Relaxed surfaces of Ba2Pd12Ge7 (P-6)

Miller indices refer to the conventional cell with roughly a = 10.4 Å, c = 4.0 Å. A slab's termination, or an adsorbate's site, needn't be the most stable one. Unless it was free, the lattice is the bulk crystal's, which may come from another functional.

A (0001) slab (6 Ba, 21 Ge and 36 Pd atoms), relaxed in r2SCAN with the first 32 atoms held:
63
Lattice="10.3679 0 0 -5.184 8.9789 0 0 0 25.7196" pbc="T T F"
Ba 0 0 6.235
Ge 1.643 3.93 6.595
Ge -2.602 5.591 6.595
Ge 0.959 8.437 6.595
Pd 7.18 1.669 6.818
Pd 3.039 1.926 6.818
Ge 5.184 2.993 6.751
Pd -0.96 3.675 6.828
Pd 5.332 5.384 6.818
Pd 2.481 6.31 6.828
Pd -1.521 7.972 6.828
Ge 2.576 0.317 8.612
Ge 8.806 2.072 8.612
Pd 0.983 2.485 8.614
Ba 0 5.986 8.61
Ge 4.17 6.59 8.612
Pd -3.523 6.885 8.614
Pd 2.54 8.587 8.614
Pd 5.051 0.946 8.663
Pd 7.023 3.901 8.663
Pd 3.478 4.131 8.663
Ba 0 0 10.618
Pd 7.215 1.668 10.618
Pd 3.021 1.897 10.618
Ge 5.184 2.993 10.618
Pd -0.926 3.493 10.618
Ge 1.698 4.006 10.618
Pd 5.316 5.414 10.618
Ge -2.564 5.506 10.618
Pd 2.622 6.43 10.618
Pd -1.696 8.035 10.618
Ge 0.866 8.446 10.618
Ge 2.654 0.284 12.615
Pd 5.072 0.958 12.606
Ge 8.795 2.156 12.615
Pd 0.96 2.6 12.616
Pd 7.002 3.914 12.606
Pd 3.477 4.107 12.606
Ba 0 5.986 12.633
Ge 4.103 6.538 12.615
Pd -3.412 6.847 12.616
Pd 2.452 8.51 12.616
Ge 5.184 2.993 14.391
Pd 7.28 1.603 14.481
Pd 2.932 1.873 14.481
Pd 5.34 5.503 14.481
Ba 0 0 14.638
Ge 1.561 3.973 14.717
Ge -2.523 5.641 14.717
Ge 0.962 8.344 14.717
Pd -0.974 3.58 14.752
Pd 2.571 6.346 14.752
Pd -1.597 8.033 14.752
Pd 5.045 1.108 16.169
Pd 6.886 3.816 16.169
Pd 3.621 4.056 16.169
Pd 0.921 2.325 16.485
Pd -3.631 7.019 16.485
Pd 2.71 8.614 16.485
Ge 2.678 0.471 16.631
Ge 8.621 2.084 16.631
Ge 4.252 6.424 16.631
Ba 0 5.986 17.011

A (0001) slab (6 Ba, 21 Ge and 36 Pd atoms), relaxed in r2SCAN with the first 31 atoms held:
63
Lattice="10.3679 0 0 -5.184 8.9789 0 0 0 25.7196" pbc="T T F"
Ba 0 5.986 6.244
Ge 2.672 0.437 6.593
Ge 8.654 2.096 6.593
Ge 4.226 6.446 6.593
Pd 0.924 2.337 6.744
Pd -3.622 7.01 6.744
Pd 2.698 8.61 6.744
Pd 5.041 1.045 7.042
Pd 6.942 3.843 7.042
Pd 3.569 4.091 7.042
Pd -0.967 3.564 8.529
Ge 1.559 3.974 8.541
Ge -2.522 5.642 8.541
Pd 2.581 6.359 8.529
Pd -1.614 8.035 8.529
Ge 0.963 8.342 8.541
Ba 0 0 8.569
Pd 7.265 1.612 8.703
Pd 2.948 1.881 8.703
Pd 5.339 5.486 8.703
Ge 5.184 2.993 8.77
Ge 2.602 0.358 10.618
Pd 5.043 0.977 10.618
Ge 8.757 2.075 10.618
Pd 1.008 2.548 10.618
Pd 7 3.879 10.618
Pd 3.508 4.123 10.618
Ba 0 5.986 10.618
Ge 4.193 6.546 10.618
Pd -3.481 6.832 10.618
Pd 2.473 8.578 10.618
Ba 0 0 12.604
Pd 7.227 1.67 12.62
Pd 3.017 1.885 12.62
Ge 5.184 2.993 12.565
Pd -0.934 3.5 12.586
Ge 1.672 3.985 12.63
Pd 5.308 5.423 12.62
Ge -2.569 5.538 12.63
Pd 2.62 6.42 12.586
Pd -1.686 8.038 12.586
Ge 0.897 8.434 12.63
Ge 2.582 0.306 14.612
Pd 5.056 0.941 14.563
Ge 8.812 2.083 14.612
Pd 0.979 2.48 14.622
Pd 7.025 3.908 14.563
Pd 3.471 4.13 14.563
Ba 0 5.986 14.629
Ge 4.158 6.59 14.612
Pd -3.526 6.891 14.622
Pd 2.547 8.587 14.622
Pd 7.183 1.676 16.405
Pd 3.044 1.92 16.405
Pd -0.961 3.674 16.407
Pd 5.325 5.383 16.405
Pd 2.483 6.31 16.407
Pd -1.522 7.974 16.407
Ge 5.184 2.993 16.465
Ge 1.649 3.925 16.636
Ge -2.609 5.588 16.636
Ge 0.96 8.445 16.636
Ba 0 0 16.996

A (0001) slab with S added as an adsorbate (6 Ba, 21 Ge, 36 Pd and 1 S atoms), relaxed in r2SCAN with the first 32 atoms held:
64
Lattice="10.3679 0 0 -5.184 8.9789 0 0 0 25.7196" pbc="T T F"
Ba 0 0 6.235
Ge 1.643 3.93 6.595
Ge -2.602 5.591 6.595
Ge 0.959 8.437 6.595
Pd 7.18 1.669 6.818
Pd 3.039 1.926 6.818
Ge 5.184 2.993 6.751
Pd -0.96 3.675 6.828
Pd 5.332 5.384 6.818
Pd 2.481 6.31 6.828
Pd -1.521 7.972 6.828
Ge 2.576 0.317 8.612
Ge 8.806 2.072 8.612
Pd 0.983 2.485 8.614
Ba 0 5.986 8.61
Ge 4.17 6.59 8.612
Pd -3.523 6.885 8.614
Pd 2.54 8.587 8.614
Pd 5.051 0.946 8.663
Pd 7.023 3.901 8.663
Pd 3.478 4.131 8.663
Ba 0 0 10.618
Pd 7.215 1.668 10.618
Pd 3.021 1.897 10.618
Ge 5.184 2.993 10.618
Pd -0.926 3.493 10.618
Ge 1.698 4.006 10.618
Pd 5.316 5.414 10.618
Ge -2.564 5.506 10.618
Pd 2.622 6.43 10.618
Pd -1.696 8.035 10.618
Ge 0.866 8.446 10.618
Ge 2.646 0.251 12.65
Pd 5.066 0.925 12.567
Ge 8.86 2.086 12.609
Pd 0.968 2.547 12.6
Pd 7.108 3.947 12.605
Pd 3.384 4.206 12.571
Ba -0.086 6.044 12.638
Ge 4.141 6.613 12.622
Pd -3.494 6.867 12.632
Pd 2.495 8.53 12.595
Ge 5.235 3.004 14.219
Pd 7.33 1.593 14.415
Pd 2.988 1.957 14.416
Pd 5.223 5.455 14.483
Ge 1.545 4.061 14.602
Pd -1.035 3.637 14.654
Ge -2.627 5.671 14.732
Pd 2.526 6.399 14.684
Ge 0.933 8.386 14.664
Pd -1.574 8.167 14.848
Ba -4.931 8.935 14.993
Pd 5.181 1.331 16.134
Pd 6.83 3.743 16.125
Pd 3.539 4.035 16.215
Pd 2.64 8.633 16.442
Pd 0.781 2.697 16.503
Ge 8.596 2.093 16.595
Ge 3.967 6.418 16.724
Pd 6.447 6.415 16.779
Ge 2.91 1.596 17.003
Ba -0.072 6.093 17.081
S -2.472 8.228 17.242

A (0001) slab with S added as an adsorbate (6 Ba, 21 Ge, 36 Pd and 1 S atoms), relaxed in r2SCAN with the first 31 atoms held:
64
Lattice="10.3679 0 0 -5.184 8.9789 0 0 0 25.7196" pbc="T T F"
Ba 0 5.986 6.244
Ge 2.672 0.437 6.593
Ge 8.654 2.096 6.593
Ge 4.226 6.446 6.593
Pd 0.924 2.337 6.744
Pd -3.622 7.01 6.744
Pd 2.698 8.61 6.744
Pd 5.041 1.045 7.042
Pd 6.942 3.843 7.042
Pd 3.569 4.091 7.042
Pd -0.967 3.564 8.529
Ge 1.559 3.974 8.541
Ge -2.522 5.642 8.541
Pd 2.581 6.359 8.529
Pd -1.614 8.035 8.529
Ge 0.963 8.342 8.541
Ba 0 0 8.569
Pd 7.265 1.612 8.703
Pd 2.948 1.881 8.703
Pd 5.339 5.486 8.703
Ge 5.184 2.993 8.77
Ge 2.602 0.358 10.618
Pd 5.043 0.977 10.618
Ge 8.757 2.075 10.618
Pd 1.008 2.548 10.618
Pd 7 3.879 10.618
Pd 3.508 4.123 10.618
Ba 0 5.986 10.618
Ge 4.193 6.546 10.618
Pd -3.481 6.832 10.618
Pd 2.473 8.578 10.618
Ge 5.195 2.985 12.526
Pd 7.235 1.64 12.608
Pd 3.007 1.898 12.63
Pd -0.96 3.499 12.598
Ge 1.645 3.994 12.647
Pd 5.304 5.429 12.625
Ge -2.583 5.54 12.612
Pd 2.621 6.407 12.609
Pd -1.687 8.039 12.575
Ge 0.92 8.403 12.637
Ba 5.188 8.97 12.604
Pd 5.05 0.922 14.495
Pd 6.958 3.846 14.473
Pd 3.45 4.177 14.535
Ge 2.556 0.31 14.611
Ge 8.789 2.057 14.636
Pd 0.922 2.491 14.621
Ba -0.073 6.002 14.644
Ge 4.186 6.595 14.632
Pd -3.484 6.868 14.645
Pd 2.57 8.558 14.634
Ge 5.187 2.981 16.124
Pd 3.016 2 16.344
Pd 7.151 1.627 16.389
Pd -1.045 3.715 16.406
Pd 5.328 5.347 16.418
Pd 2.478 6.264 16.406
Pd -1.431 8.141 16.432
Ge 1.52 3.945 16.629
Ge 1.042 8.346 16.677
Ge -2.416 5.851 16.907
Ba -5.099 8.908 17.138
S 6.334 6.256 18.394

A (0001) slab (6 Ba, 21 Ge and 36 Pd atoms), relaxed in r2SCAN with the first 32 atoms held:
63
Lattice="10.3679 0 0 -5.184 8.9789 0 0 0 25.7196" pbc="T T F"
Ba 0 0 6.235
Ge 1.643 3.93 6.595
Ge -2.602 5.591 6.595
Ge 0.959 8.437 6.595
Pd 7.18 1.669 6.818
Pd 3.039 1.926 6.818
Ge 5.184 2.993 6.751
Pd -0.96 3.675 6.828
Pd 5.332 5.384 6.818
Pd 2.481 6.31 6.828
Pd -1.521 7.972 6.828
Ge 2.576 0.317 8.612
Ge 8.806 2.072 8.612
Pd 0.983 2.485 8.614
Ba 0 5.986 8.61
Ge 4.17 6.59 8.612
Pd -3.523 6.885 8.614
Pd 2.54 8.587 8.614
Pd 5.051 0.946 8.663
Pd 7.023 3.901 8.663
Pd 3.478 4.131 8.663
Ba 0 0 10.618
Pd 7.215 1.668 10.618
Pd 3.021 1.897 10.618
Ge 5.184 2.993 10.618
Pd -0.926 3.493 10.618
Ge 1.698 4.006 10.618
Pd 5.316 5.414 10.618
Ge -2.564 5.506 10.618
Pd 2.622 6.43 10.618
Pd -1.696 8.035 10.618
Ge 0.866 8.446 10.618
Pd 3.415 4.172 12.533
Ge 2.6 0.312 12.635
Pd 5.065 0.931 12.55
Ge 8.867 2.08 12.61
Pd 0.975 2.508 12.608
Pd 7.12 3.936 12.615
Ba -0.098 6.017 12.642
Ge 4.164 6.596 12.609
Pd -3.443 6.874 12.648
Pd 2.505 8.529 12.586
Ge 5.243 2.96 14.238
Pd 7.364 1.573 14.422
Pd 2.999 1.937 14.449
Pd 5.277 5.408 14.401
Ge 1.626 4.073 14.545
Pd -1.001 3.662 14.612
Pd 2.593 6.444 14.644
Pd -1.548 8.075 14.641
Ge 0.955 8.374 14.678
Ge -2.647 5.796 14.938
Ba -4.795 8.772 15.19
Pd 5.154 1.222 16.115
Pd 6.928 3.69 16.063
Pd 3.542 4.081 16.214
Pd 0.833 2.706 16.446
Pd 2.629 8.669 16.48
Ge 8.703 2.084 16.566
Ge 3.711 6.454 16.9
Ba 0.098 5.959 17.039
Pd 6.079 6.046 16.957
Ge 2.989 1.764 17.056
